Relaxed structures: Fm-3m YSe(100) on Pm-3n Nb3Sn(100)

8 cells of YSe(100) on 5 of Nb3Sn(100), with [010] along [012]; the film is strained by +3.0% and +3.0% in the plane and −0.7% along its normal. The learned potential PET-MAD placed the film on the substrate, for up to three pairs of terminations. DFT then relaxed up to 6 Å on each side of the interface, with the rest of the substrate held and the rest of the film rigid, and the same atoms of each slab alone.

The interface (75 Nb, 40 Se, 25 Sn and 40 Y atoms), relaxed in r2SCAN+rVV10:
180
Lattice="5.2912 10.5823 0 -10.5823 5.2912 0 0 0 40.32" pbc="T T F"
Sn -2.651 2.638 7.378
Sn -7.942 7.929 7.378
Sn -2.651 7.929 7.378
Sn 2.641 7.929 7.378
Sn -2.651 13.221 7.378
Nb -9.339 5.28 7.678
Nb -6.545 5.284 7.686
Nb -4.048 5.28 7.678
Nb -1.253 5.284 7.686
Nb 1.244 5.28 7.678
Nb -6.545 10.575 7.686
Nb -4.048 10.572 7.678
Nb -1.253 10.575 7.686
Nb 1.244 10.572 7.678
Nb 4.038 10.575 7.686
Nb -0.005 2.642 8.706
Nb -5.296 7.933 8.706
Nb -0.005 7.933 8.706
Nb -5.296 13.224 8.706
Nb -0.005 13.224 8.706
Nb -7.939 3.971 10.072
Nb -2.648 3.971 10.072
Nb -7.938 6.607 10.078
Nb -2.647 6.607 10.078
Nb 2.644 6.607 10.078
Nb -7.939 9.263 10.072
Nb -2.648 9.263 10.072
Nb 2.643 9.263 10.072
Nb -2.647 11.899 10.078
Nb 2.644 11.899 10.078
Sn -5.291 5.288 10.222
Sn 0 5.288 10.222
Sn -5.291 10.58 10.222
Sn 0 10.58 10.222
Sn -5.291 15.871 10.222
Nb -0.003 2.642 11.429
Nb -5.294 7.933 11.429
Nb -0.003 7.934 11.429
Nb -5.294 13.225 11.429
Nb -0.003 13.225 11.429
Sn -2.646 2.646 12.763
Nb -9.26 5.291 12.763
Nb -6.614 5.291 12.763
Nb -3.968 5.291 12.763
Nb -1.323 5.291 12.763
Nb 1.323 5.291 12.763
Sn -7.937 7.937 12.763
Sn -2.646 7.937 12.763
Sn 2.646 7.937 12.763
Nb -6.614 10.582 12.763
Nb -3.968 10.582 12.763
Nb -1.323 10.582 12.763
Nb 1.323 10.582 12.763
Nb 3.968 10.582 12.763
Sn -2.646 13.228 12.763
Nb 0.003 2.632 14.076
Nb -0.004 7.922 14.063
Nb -5.299 7.95 14.078
Nb -0.012 13.2 14.109
Nb -5.293 13.274 14.095
Sn -0.004 5.281 15.314
Sn -5.297 10.599 15.338
Nb -2.631 3.927 15.446
Sn -10.53 5.276 15.426
Sn -5.245 5.288 15.373
Nb -7.908 6.607 15.406
Nb -2.662 6.632 15.403
Nb 2.621 6.646 15.417
Nb 2.695 9.248 15.424
Nb -7.906 9.251 15.408
Nb -2.666 9.264 15.406
Sn -0.043 10.593 15.407
Nb 2.601 11.907 15.43
Nb -7.898 3.953 15.477
Nb -2.645 11.922 15.487
Nb 0.034 2.607 16.687
Nb -5.294 7.938 16.729
Nb -0.064 7.943 16.672
Nb -5.248 2.676 16.824
Nb -5.329 13.221 16.788
Nb -1.456 5.276 17.819
Nb 1.312 5.285 17.849
Nb -6.558 5.301 17.916
Nb -4.027 10.551 17.939
Nb 1.307 10.601 17.931
Nb -6.58 10.653 17.909
Nb 4.029 10.555 17.988
Sn -2.557 2.643 18.142
Sn -7.854 7.949 18.082
Sn -2.722 7.907 18.075
Sn 2.519 7.939 18.126
Nb -1.312 10.48 18.218
Sn -2.634 13.204 18.215
Nb -4.159 5.288 18.324
Nb -9.22 5.358 18.323
Nb 0.131 3.153 19.189
Nb -0.168 7.271 19.197
Nb -5.267 8.569 19.378
Nb 0.259 12.46 19.428
Nb -5.51 13.834 19.408
Y 2.192 5.819 20.977
Y 1.003 9.647 21.042
Y -0.874 0.753 21.134
Y -2.064 4.562 21.124
Se -4.567 6.175 21.114
Y -7.579 7.012 21.149
Y -4.301 11.731 21.06
Y -6.234 3.794 21.208
Y -2.769 8.55 21.235
Se -1.475 11.208 21.265
Se -3.758 15.017 21.26
Se -3.457 2.027 21.605
Se 3.536 8.334 21.595
Se -6.075 9.55 21.64
Se 0.618 3.304 21.681
Se -0.396 7.043 21.715
Y -8.632 4.583 24.142
Y -4.652 5.91 24.104
Se -0.698 0.576 24.21
Se -5.985 3.265 24.183
Se -2.007 4.564 24.217
Se 2.061 5.81 24.242
Se -7.292 7.159 24.212
Se -3.229 8.477 24.199
Se 0.767 9.798 24.205
Y -1.87 11.077 24.172
Se -4.525 12.401 24.162
Y -3.337 1.908 24.328
Y 3.394 8.476 24.321
Y -5.863 9.756 24.343
Y 0.67 3.17 24.367
Y -0.629 7.204 24.375
Y -0.627 0.547 27.122
Se -3.273 1.87 27.122
Y -5.918 3.193 27.122
Se 0.696 3.193 27.122
Se -8.564 4.516 27.122
Y -1.95 4.516 27.122
Se -4.596 5.839 27.122
Y 2.018 5.839 27.122
Y -7.241 7.161 27.122
Se -0.627 7.161 27.122
Y -3.273 8.484 27.122
Se 3.341 8.484 27.122
Se -5.918 9.807 27.122
Y 0.696 9.807 27.122
Se -1.95 11.13 27.122
Y -4.596 12.453 27.122
Se -0.625 0.546 29.906
Se -5.917 3.192 29.906
Se -1.948 4.515 29.906
Se 2.02 5.838 29.906
Se -7.239 7.16 29.906
Se -3.271 8.483 29.906
Se 0.697 9.806 29.906
Se -4.594 12.451 29.906
Y -3.269 1.866 30.023
Y 0.699 3.189 30.023
Y -8.561 4.512 30.023
Y -4.592 5.835 30.023
Y -0.624 7.158 30.023
Y 3.345 8.48 30.023
Y -5.915 9.803 30.023
Y -1.946 11.126 30.023
Y -0.623 0.546 32.61
Y -5.915 3.191 32.61
Y -1.946 4.514 32.61
Y 2.022 5.837 32.61
Y -7.237 7.16 32.61
Y -3.269 8.482 32.61
Y 0.699 9.805 32.61
Y -4.592 12.451 32.61
Se -3.269 1.87 32.965
Se 0.7 3.193 32.965
Se -8.56 4.516 32.965
Se -4.592 5.839 32.965
Se -0.623 7.162 32.965
Se 3.345 8.484 32.965
Se -5.915 9.807 32.965
Se -1.946 11.13 32.965

The strained slab of Fm-3m YSe(100) alone (40 Se and 40 Y atoms), relaxed in r2SCAN+rVV10:
80
Lattice="5.2912 10.5823 0 -10.5823 5.2912 0 0 0 25.6" pbc="T T F"
Se -3.286 1.883 6.896
Se 0.682 3.206 6.896
Se -8.577 4.529 6.896
Se -4.609 5.851 6.896
Se -0.641 7.174 6.896
Se 3.328 8.497 6.896
Se -5.932 9.82 6.896
Se -1.963 11.143 6.896
Y -0.64 0.56 7.302
Y -5.932 3.206 7.302
Y -1.963 4.528 7.302
Y 2.005 5.851 7.302
Y -7.254 7.174 7.302
Y -3.286 8.497 7.302
Y 0.682 9.82 7.302
Y -4.609 12.465 7.302
Y -3.286 1.882 9.856
Y 0.682 3.205 9.856
Y -8.578 4.528 9.856
Y -4.609 5.851 9.856
Y -0.641 7.174 9.856
Y 3.328 8.496 9.856
Y -5.932 9.819 9.856
Y -1.964 11.142 9.856
Se -0.641 0.559 10.028
Se -5.932 3.205 10.028
Se -1.964 4.528 10.028
Se 2.005 5.851 10.028
Se -7.255 7.173 10.028
Se -3.286 8.496 10.028
Se 0.682 9.819 10.028
Se -4.609 12.465 10.028
Y -0.642 0.563 12.803
Se -3.288 1.886 12.803
Y -5.933 3.208 12.803
Se 0.681 3.208 12.803
Se -8.579 4.531 12.803
Y -1.965 4.531 12.803
Se -4.61 5.854 12.803
Y 2.004 5.854 12.803
Y -7.256 7.177 12.803
Se -0.642 7.177 12.803
Y -3.288 8.499 12.803
Se 3.326 8.499 12.803
Se -5.933 9.822 12.803
Y 0.681 9.822 12.803
Se -1.965 11.145 12.803
Y -4.61 12.468 12.803
Se -0.64 0.562 15.587
Se -5.931 3.207 15.587
Se -1.963 4.53 15.587
Se 2.005 5.853 15.587
Se -7.254 7.176 15.587
Se -3.286 8.498 15.587
Se 0.683 9.821 15.587
Se -4.609 12.467 15.587
Y -3.284 1.882 15.705
Y 0.684 3.204 15.705
Y -8.575 4.527 15.705
Y -4.607 5.85 15.705
Y -0.638 7.173 15.705
Y 3.33 8.496 15.705
Y -5.93 9.819 15.705
Y -1.961 11.141 15.705
Y -0.638 0.561 18.292
Y -5.929 3.207 18.292
Y -1.961 4.529 18.292
Y 2.007 5.852 18.292
Y -7.252 7.175 18.292
Y -3.284 8.498 18.292
Y 0.685 9.82 18.292
Y -4.606 12.466 18.292
Se -3.284 1.886 18.647
Se 0.685 3.208 18.647
Se -8.575 4.531 18.647
Se -4.606 5.854 18.647
Se -0.638 7.177 18.647
Se 3.33 8.5 18.647
Se -5.929 9.822 18.647
Se -1.961 11.145 18.647

The interface (75 Nb, 40 Se, 25 Sn and 40 Y atoms), relaxed in r2SCAN+rVV10:
180
Lattice="5.2912 10.5823 0 -10.5823 5.2912 0 0 0 40.32" pbc="T T F"
Nb -0.02 2.636 7.161
Nb -5.311 7.927 7.161
Nb -0.02 7.927 7.161
Nb -5.311 13.218 7.161
Nb -0.02 13.218 7.161
Sn -5.293 5.283 8.147
Sn -0.002 5.283 8.147
Sn -5.293 10.574 8.147
Sn -0.002 10.574 8.147
Sn -5.293 15.865 8.147
Nb -2.649 1.393 8.431
Nb -2.647 3.886 8.419
Nb -7.94 6.684 8.431
Nb -2.649 6.684 8.431
Nb 2.643 6.684 8.431
Nb -7.938 9.177 8.419
Nb -2.647 9.177 8.419
Nb 2.644 9.177 8.419
Nb -2.649 11.975 8.431
Nb -2.647 14.468 8.419
Nb 0.001 2.639 9.598
Nb -5.29 7.93 9.598
Nb 0.001 7.93 9.598
Nb -5.29 13.221 9.598
Nb 0.001 13.221 9.598
Nb -9.259 5.288 10.923
Nb -6.614 5.29 10.922
Nb -3.968 5.288 10.923
Nb -1.322 5.29 10.922
Nb 1.323 5.288 10.923
Nb -6.614 10.581 10.922
Nb -3.968 10.58 10.923
Nb -1.322 10.581 10.922
Nb 1.323 10.58 10.923
Nb 3.969 10.581 10.922
Sn -2.643 2.644 11.039
Sn -7.935 7.935 11.039
Sn -2.643 7.935 11.039
Sn 2.648 7.935 11.039
Sn -2.643 13.226 11.039
Nb -5.291 2.646 12.291
Nb 0 2.646 12.291
Nb -5.291 7.937 12.291
Nb 0 7.937 12.291
Nb -5.291 13.228 12.291
Sn 0 0 13.614
Nb -2.646 1.323 13.614
Nb -7.937 3.968 13.614
Nb -2.646 3.968 13.614
Sn -5.291 5.291 13.614
Sn 0 5.291 13.614
Nb -7.937 6.614 13.614
Nb -2.646 6.614 13.614
Nb 2.646 6.614 13.614
Nb -7.937 9.259 13.614
Nb -2.646 9.259 13.614
Nb 2.646 9.259 13.614
Sn -5.291 10.582 13.614
Sn 0 10.582 13.614
Nb -2.646 11.905 13.614
Nb -5.291 2.646 14.945
Nb 0.034 2.646 14.968
Nb -5.275 7.935 14.982
Nb -0.014 7.939 14.982
Nb -5.324 13.228 14.968
Sn -2.619 2.716 16.186
Nb -9.285 5.263 16.247
Nb -6.587 5.298 16.25
Nb -3.965 5.303 16.241
Nb -1.307 5.332 16.243
Nb -3.984 10.542 16.243
Nb -1.326 10.571 16.239
Nb 1.297 10.579 16.25
Nb 3.995 10.613 16.245
Sn -2.67 13.159 16.187
Nb 1.329 5.262 16.254
Sn -7.907 7.915 16.261
Sn -2.645 7.937 16.257
Sn 2.618 7.962 16.261
Nb -6.619 10.614 16.255
Nb -5.291 2.647 17.592
Nb 0.076 2.612 17.702
Nb -5.263 7.921 17.726
Nb -0.024 7.954 17.726
Nb -5.366 13.266 17.703
Nb -7.954 3.998 18.586
Nb 2.653 11.88 18.586
Sn -5.227 5.186 18.836
Sn 0 5.244 18.787
Nb 2.599 6.637 18.841
Nb -7.887 9.242 18.842
Sn -5.289 10.631 18.788
Sn -0.068 10.689 18.831
Sn -0.005 0.004 18.901
Nb -2.639 6.608 18.86
Nb -2.651 9.266 18.86
Nb -2.546 3.82 19.005
Nb -7.794 6.65 18.993
Nb 2.503 9.228 18.996
Nb -2.745 12.058 19.007
Y -6.103 13.221 21.138
Y 0.844 2.672 21.157
Y 0.023 6.789 21.4
Se -2.635 7.946 21.36
Y -5.292 9.105 21.409
Se -7.928 10.59 21.459
Y -7.842 4.045 21.615
Y 2.592 11.839 21.617
Se -1.626 4.022 21.668
Y -4.18 5.379 21.707
Se -6.924 6.768 21.665
Se 1.655 9.123 21.668
Y -1.088 10.515 21.705
Se -3.643 11.867 21.669
Se -5.273 2.652 21.82
Se -10.566 5.298 21.975
Y -2.638 7.945 24.349
Se 1.26 2.71 24.424
Se 0.005 6.604 24.412
Se -5.275 9.29 24.415
Y -7.924 10.593 24.421
Se -6.528 13.183 24.423
Se -2.643 1.324 24.52
Se -7.915 3.986 24.52
Y -1.413 4.029 24.482
Se -4.015 5.346 24.543
Y -6.636 6.685 24.474
Y 1.372 9.209 24.476
Se -1.253 10.548 24.542
Y -3.862 11.862 24.482
Y -5.275 2.657 24.568
Y -10.573 5.299 24.651
Y -2.634 1.333 27.362
Se -5.28 2.655 27.362
Y -7.925 3.978 27.362
Se -1.311 3.978 27.362
Se -10.571 5.301 27.362
Y -3.957 5.301 27.362
Se -6.603 6.624 27.362
Y 0.012 6.624 27.362
Y -9.248 7.946 27.362
Se -2.634 7.946 27.362
Y -5.28 9.269 27.362
Se 1.334 9.269 27.362
Se -7.925 10.592 27.362
Y -1.311 10.592 27.362
Se -3.957 11.915 27.362
Y -6.602 13.238 27.362
Se -2.632 1.331 30.146
Se -7.923 3.977 30.146
Se -3.955 5.3 30.146
Se 0.013 6.622 30.146
Se -9.246 7.945 30.146
Se -5.278 9.268 30.146
Se -1.31 10.591 30.146
Se -6.601 13.236 30.146
Y -5.276 2.651 30.264
Y -1.308 3.974 30.264
Y -10.567 5.297 30.264
Y -6.599 6.62 30.264
Y -2.631 7.943 30.264
Y 1.338 9.265 30.264
Y -7.922 10.588 30.264
Y -3.953 11.911 30.264
Y -2.63 1.331 32.851
Y -7.921 3.976 32.851
Y -3.953 5.299 32.851
Y 0.015 6.622 32.851
Y -9.244 7.944 32.851
Y -5.276 9.267 32.851
Y -1.307 10.59 32.851
Y -6.599 13.236 32.851
Se -5.276 2.655 33.206
Se -1.307 3.978 33.206
Se -10.567 5.301 33.206
Se -6.599 6.624 33.206
Se -2.63 7.946 33.206
Se 1.338 9.269 33.206
Se -7.921 10.592 33.206
Se -3.953 11.915 33.206
